Relaxed crystal structures

ScNi2Al (Fm-3m), relaxed in PBE:
{"group": "Fm-3m", "cell": {"a": 6.059}, "sites": [["Sc", "4a", 0, 0, 0], ["Al", "4b", 0.5, 0.5, 0.5], ["Ni", "8c", 0.25, 0.25, 0.25]]}

ScNi2Zn (Fm-3m), relaxed in r2SCAN:
{"group": "Fm-3m", "cell": {"a": 5.979}, "sites": [["Sc", "4a", 0, 0, 0], ["Zn", "4b", 0.5, 0.5, 0.5], ["Ni", "8c", 0.25, 0.25, 0.25]]}

ScNi (Pm-3m), relaxed in PBE:
{"group": "Pm-3m", "cell": {"a": 3.169}, "sites": [["Sc", "1a", 0, 0, 0], ["Ni", "1b", 0.5, 0.5, 0.5]]}

Sc2NiPd (Fm-3m), relaxed in r2SCAN:
{"group": "Fm-3m", "cell": {"a": 6.454}, "sites": [["Ni", "4a", 0, 0, 0], ["Pd", "4b", 0.5, 0.5, 0.5], ["Sc", "8c", 0.25, 0.25, 0.25]]}

Sc2NiCu (Fm-3m), relaxed in PBE:
{"group": "Fm-3m", "cell": {"a": 6.425}, "sites": [["Ni", "4a", 0, 0, 0], ["Cu", "4b", 0.5, 0.5, 0.5], ["Sc", "8c", 0.25, 0.25, 0.25]]}

Sc2NiRh (Fm-3m), relaxed in PBE:
{"group": "Fm-3m", "cell": {"a": 6.41}, "sites": [["Ni", "4a", 0, 0, 0], ["Rh", "4b", 0.5, 0.5, 0.5], ["Sc", "8c", 0.25, 0.25, 0.25]]}

Sc2NiPt (Fm-3m), relaxed in r2SCAN:
{"group": "Fm-3m", "cell": {"a": 6.444}, "sites": [["Ni", "4a", 0, 0, 0], ["Pt", "4b", 0.5, 0.5, 0.5], ["Sc", "8c", 0.25, 0.25, 0.25]]}

Sc4NiPt3 (Im-3m), relaxed in r2SCAN:
{"group": "Im-3m", "cell": {"a": 6.513}, "sites": [["Ni", "2a", 0, 0, 0], ["Pt", "6b", 0, 0.5, 0.5], ["Sc", "8c", 0.25, 0.25, 0.25]]}
